Relaxed structures: Ni6Au2SnPb11

In Ni6Au2SnPb11, every Au atom was replaced by Cu or Ag. Each began in the structure of Ni6Au2SnPb11, and the atoms and the lattice relaxed within its symmetry.

Ni6Au2SnPb11 (Pm), relaxed in r2SCAN+rVV10:
{"group": "Pm", "cell": {"a": 7.69, "b": 4.414, "c": 13.157, "beta": 101.09}, "sites": [["Au", "1a", 0.5001, 0, 0.5007], ["Au", "1b", 0.0007, 0.5, 0.5019], ["Ni", "1a", 0.0064, 0, 0.9936], ["Ni", "1a", 0.4292, 0, 0.2946], ["Ni", "1a", 0.5713, 0, 0.7068], ["Ni", "1b", 0.072, 0.5, 0.7111], ["Ni", "1b", 0.4896, 0.5, 0.9976], ["Ni", "1b", 0.9302, 0.5, 0.2948], ["Pb", "1a", 0.0727, 0, 0.2236], ["Pb", "1a", 0.2054, 0, 0.6138], ["Pb", "1a", 0.3549, 0, 0.0775], ["Pb", "1a", 0.6404, 0, 0.9221], ["Pb", "1a", 0.7945, 0, 0.3875], ["Pb", "1a", 0.9284, 0, 0.7785], ["Pb", "1b", 0.2948, 0.5, 0.3868], ["Pb", "1b", 0.4252, 0.5, 0.7775], ["Pb", "1b", 0.5748, 0.5, 0.2227], ["Pb", "1b", 0.7059, 0.5, 0.6137], ["Pb", "1b", 0.8613, 0.5, 0.0755], ["Sn", "1b", 0.1421, 0.5, 0.9199]]}

Ni6Au2SnPb11 (Pm), relaxed in HSE06:
{"group": "Pm", "cell": {"a": 7.714, "b": 4.423, "c": 13.239, "beta": 101.03}, "sites": [["Au", "1a", 0.4998, 0, 0.5006], ["Au", "1b", 0.001, 0.5, 0.502], ["Ni", "1a", 0.0069, 0, 0.9934], ["Ni", "1a", 0.4285, 0, 0.2936], ["Ni", "1a", 0.5719, 0, 0.708], ["Ni", "1b", 0.0727, 0.5, 0.7126], ["Ni", "1b", 0.4892, 0.5, 0.9973], ["Ni", "1b", 0.9298, 0.5, 0.2938], ["Pb", "1a", 0.0723, 0, 0.2229], ["Pb", "1a", 0.2059, 0, 0.6153], ["Pb", "1a", 0.3543, 0, 0.0774], ["Pb", "1a", 0.6408, 0, 0.9219], ["Pb", "1a", 0.7941, 0, 0.3862], ["Pb", "1a", 0.9288, 0, 0.7794], ["Pb", "1b", 0.2942, 0.5, 0.3854], ["Pb", "1b", 0.4255, 0.5, 0.7783], ["Pb", "1b", 0.5744, 0.5, 0.2218], ["Pb", "1b", 0.7062, 0.5, 0.6149], ["Pb", "1b", 0.8611, 0.5, 0.0754], ["Sn", "1b", 0.1426, 0.5, 0.9196]]}

Ni6Au2SnPb11 (Pm), relaxed in HSE12:
{"group": "Pm", "cell": {"a": 7.692, "b": 4.406, "c": 13.225, "beta": 100.99}, "sites": [["Au", "1a", 0.4996, 0, 0.5006], ["Au", "1b", 0.0012, 0.5, 0.5021], ["Ni", "1a", 0.0068, 0, 0.9936], ["Ni", "1a", 0.4284, 0, 0.2933], ["Ni", "1a", 0.572, 0, 0.7083], ["Ni", "1b", 0.0726, 0.5, 0.7129], ["Ni", "1b", 0.4895, 0.5, 0.9974], ["Ni", "1b", 0.9298, 0.5, 0.2935], ["Pb", "1a", 0.0722, 0, 0.2226], ["Pb", "1a", 0.2061, 0, 0.6158], ["Pb", "1a", 0.3542, 0, 0.0774], ["Pb", "1a", 0.6409, 0, 0.9218], ["Pb", "1a", 0.794, 0, 0.3858], ["Pb", "1a", 0.9288, 0, 0.7798], ["Pb", "1b", 0.294, 0.5, 0.3848], ["Pb", "1b", 0.4255, 0.5, 0.7787], ["Pb", "1b", 0.5745, 0.5, 0.2215], ["Pb", "1b", 0.7064, 0.5, 0.6153], ["Pb", "1b", 0.8609, 0.5, 0.0754], ["Sn", "1b", 0.1428, 0.5, 0.9196]]}

Ni6Cu2SnPb11 (Pm), relaxed in PBEsol:
{"group": "Pm", "cell": {"a": 7.579, "b": 4.352, "c": 13.0, "beta": 101.16}, "sites": [["Cu", "1a", 0.4998, 0, 0.5009], ["Cu", "1b", 0.001, 0.5, 0.5023], ["Ni", "1a", 0.0051, 0, 0.991], ["Ni", "1a", 0.4341, 0, 0.306], ["Ni", "1a", 0.5667, 0, 0.6959], ["Ni", "1b", 0.0675, 0.5, 0.7004], ["Ni", "1b", 0.4902, 0.5, 0.9971], ["Ni", "1b", 0.9352, 0.5, 0.3068], ["Pb", "1a", 0.0755, 0, 0.2316], ["Pb", "1a", 0.2001, 0, 0.6006], ["Pb", "1a", 0.3549, 0, 0.0802], ["Pb", "1a", 0.6387, 0, 0.9195], ["Pb", "1a", 0.7991, 0, 0.4015], ["Pb", "1a", 0.9246, 0, 0.7714], ["Pb", "1b", 0.3004, 0.5, 0.4007], ["Pb", "1b", 0.4228, 0.5, 0.77], ["Pb", "1b", 0.5783, 0.5, 0.2297], ["Pb", "1b", 0.7013, 0.5, 0.6003], ["Pb", "1b", 0.8628, 0.5, 0.0775], ["Sn", "1b", 0.1418, 0.5, 0.9166]]}

Ni6Cu2SnPb11 (Pm), relaxed in r2SCAN+rVV10:
{"group": "Pm", "cell": {"a": 7.58, "b": 4.35, "c": 13.042, "beta": 101.1}, "sites": [["Cu", "1a", 0.4998, 0, 0.501], ["Cu", "1b", 0.0011, 0.5, 0.5023], ["Ni", "1a", 0.0053, 0, 0.991], ["Ni", "1a", 0.4341, 0, 0.3062], ["Ni", "1a", 0.5667, 0, 0.6959], ["Ni", "1b", 0.0675, 0.5, 0.7005], ["Ni", "1b", 0.4901, 0.5, 0.9971], ["Ni", "1b", 0.9352, 0.5, 0.3068], ["Pb", "1a", 0.0754, 0, 0.2312], ["Pb", "1a", 0.2003, 0, 0.6011], ["Pb", "1a", 0.3548, 0, 0.0802], ["Pb", "1a", 0.6388, 0, 0.9195], ["Pb", "1a", 0.7989, 0, 0.401], ["Pb", "1a", 0.9247, 0, 0.7718], ["Pb", "1b", 0.3002, 0.5, 0.4003], ["Pb", "1b", 0.4229, 0.5, 0.7703], ["Pb", "1b", 0.5781, 0.5, 0.2294], ["Pb", "1b", 0.7016, 0.5, 0.6005], ["Pb", "1b", 0.8629, 0.5, 0.0774], ["Sn", "1b", 0.1417, 0.5, 0.9164]]}

Ni6Cu2SnPb11 (Pm), relaxed in HSE06:
{"group": "Pm", "cell": {"a": 7.643, "b": 4.366, "c": 13.075, "beta": 101.08}, "sites": [["Cu", "1a", 0.4997, 0, 0.5009], ["Cu", "1b", 0.0011, 0.5, 0.5023], ["Ni", "1a", 0.0057, 0, 0.9913], ["Ni", "1a", 0.4327, 0, 0.3033], ["Ni", "1a", 0.5682, 0, 0.699], ["Ni", "1b", 0.0691, 0.5, 0.7038], ["Ni", "1b", 0.4893, 0.5, 0.9967], ["Ni", "1b", 0.934, 0.5, 0.3037], ["Pb", "1a", 0.0757, 0, 0.2306], ["Pb", "1a", 0.2015, 0, 0.604], ["Pb", "1a", 0.3539, 0, 0.0792], ["Pb", "1a", 0.6394, 0, 0.9201], ["Pb", "1a", 0.7976, 0, 0.3979], ["Pb", "1a", 0.925, 0, 0.7727], ["Pb", "1b", 0.2989, 0.5, 0.3973], ["Pb", "1b", 0.4227, 0.5, 0.771], ["Pb", "1b", 0.578, 0.5, 0.2288], ["Pb", "1b", 0.703, 0.5, 0.6036], ["Pb", "1b", 0.862, 0.5, 0.0766], ["Sn", "1b", 0.1425, 0.5, 0.9172]]}

Ni6Ag2SnPb11 (Pm), relaxed in PBEsol:
{"group": "Pm", "cell": {"a": 7.69, "b": 4.404, "c": 13.143, "beta": 101.08}, "sites": [["Ag", "1a", 0.4998, 0, 0.5008], ["Ag", "1b", 0.001, 0.5, 0.5018], ["Ni", "1a", 0.0059, 0, 0.9928], ["Ni", "1a", 0.4295, 0, 0.294], ["Ni", "1a", 0.5713, 0, 0.7076], ["Ni", "1b", 0.0721, 0.5, 0.712], ["Ni", "1b", 0.4896, 0.5, 0.9973], ["Ni", "1b", 0.9302, 0.5, 0.294], ["Pb", "1a", 0.0735, 0, 0.225], ["Pb", "1a", 0.2054, 0, 0.6153], ["Pb", "1a", 0.354, 0, 0.0765], ["Pb", "1a", 0.6408, 0, 0.9233], ["Pb", "1a", 0.7941, 0, 0.3863], ["Pb", "1a", 0.9273, 0, 0.7774], ["Pb", "1b", 0.295, 0.5, 0.3856], ["Pb", "1b", 0.4248, 0.5, 0.7763], ["Pb", "1b", 0.5754, 0.5, 0.2235], ["Pb", "1b", 0.7063, 0.5, 0.615], ["Pb", "1b", 0.8611, 0.5, 0.0745], ["Sn", "1b", 0.1428, 0.5, 0.921]]}

Ni6Ag2SnPb11 (Pm), relaxed in r2SCAN+rVV10:
{"group": "Pm", "cell": {"a": 7.695, "b": 4.403, "c": 13.189, "beta": 101.03}, "sites": [["Ag", "1a", 0.5001, 0, 0.5009], ["Ag", "1b", 0.0008, 0.5, 0.5017], ["Ni", "1a", 0.0061, 0, 0.9929], ["Ni", "1a", 0.4294, 0, 0.2935], ["Ni", "1a", 0.5714, 0, 0.7081], ["Ni", "1b", 0.0721, 0.5, 0.7125], ["Ni", "1b", 0.4895, 0.5, 0.9973], ["Ni", "1b", 0.9301, 0.5, 0.2934], ["Pb", "1a", 0.0737, 0, 0.2245], ["Pb", "1a", 0.206, 0, 0.6166], ["Pb", "1a", 0.3539, 0, 0.0762], ["Pb", "1a", 0.6408, 0, 0.9235], ["Pb", "1a", 0.7935, 0, 0.3847], ["Pb", "1a", 0.9275, 0, 0.7781], ["Pb", "1b", 0.2945, 0.5, 0.3844], ["Pb", "1b", 0.4246, 0.5, 0.7769], ["Pb", "1b", 0.5752, 0.5, 0.223], ["Pb", "1b", 0.7069, 0.5, 0.6165], ["Pb", "1b", 0.861, 0.5, 0.0742], ["Sn", "1b", 0.1429, 0.5, 0.9212]]}

Ni6Ag2SnPb11 (Pm), relaxed in HSE06:
{"group": "Pm", "cell": {"a": 7.748, "b": 4.416, "c": 13.259, "beta": 101.01}, "sites": [["Ag", "1a", 0.4997, 0, 0.5008], ["Ag", "1b", 0.0011, 0.5, 0.5017], ["Ni", "1a", 0.0065, 0, 0.9927], ["Ni", "1a", 0.4286, 0, 0.2914], ["Ni", "1a", 0.5721, 0, 0.7104], ["Ni", "1b", 0.073, 0.5, 0.7151], ["Ni", "1b", 0.4888, 0.5, 0.997], ["Ni", "1b", 0.9296, 0.5, 0.2912], ["Pb", "1a", 0.0737, 0, 0.2237], ["Pb", "1a", 0.2068, 0, 0.6196], ["Pb", "1a", 0.3529, 0, 0.0756], ["Pb", "1a", 0.6414, 0, 0.924], ["Pb", "1a", 0.7923, 0, 0.3819], ["Pb", "1a", 0.9275, 0, 0.7792], ["Pb", "1b", 0.2936, 0.5, 0.3814], ["Pb", "1b", 0.4245, 0.5, 0.7779], ["Pb", "1b", 0.5754, 0.5, 0.222], ["Pb", "1b", 0.708, 0.5, 0.6193], ["Pb", "1b", 0.8607, 0.5, 0.0736], ["Sn", "1b", 0.1438, 0.5, 0.9216]]}

Ni6Ag2SnPb11 (Pm), relaxed in HSE12:
{"group": "Pm", "cell": {"a": 7.728, "b": 4.399, "c": 13.243, "beta": 100.96}, "sites": [["Ag", "1a", 0.4995, 0, 0.5009], ["Ag", "1b", 0.0012, 0.5, 0.5017], ["Ni", "1a", 0.0066, 0, 0.9928], ["Ni", "1a", 0.4285, 0, 0.2911], ["Ni", "1a", 0.5722, 0, 0.7108], ["Ni", "1b", 0.073, 0.5, 0.7154], ["Ni", "1b", 0.4889, 0.5, 0.9972], ["Ni", "1b", 0.9295, 0.5, 0.2909], ["Pb", "1a", 0.0735, 0, 0.2232], ["Pb", "1a", 0.2071, 0, 0.6203], ["Pb", "1a", 0.3527, 0, 0.0756], ["Pb", "1a", 0.6415, 0, 0.924], ["Pb", "1a", 0.792, 0, 0.3813], ["Pb", "1a", 0.9274, 0, 0.7796], ["Pb", "1b", 0.2933, 0.5, 0.3806], ["Pb", "1b", 0.4244, 0.5, 0.7783], ["Pb", "1b", 0.5755, 0.5, 0.2217], ["Pb", "1b", 0.7083, 0.5, 0.6199], ["Pb", "1b", 0.8606, 0.5, 0.0734], ["Sn", "1b", 0.144, 0.5, 0.9216]]}
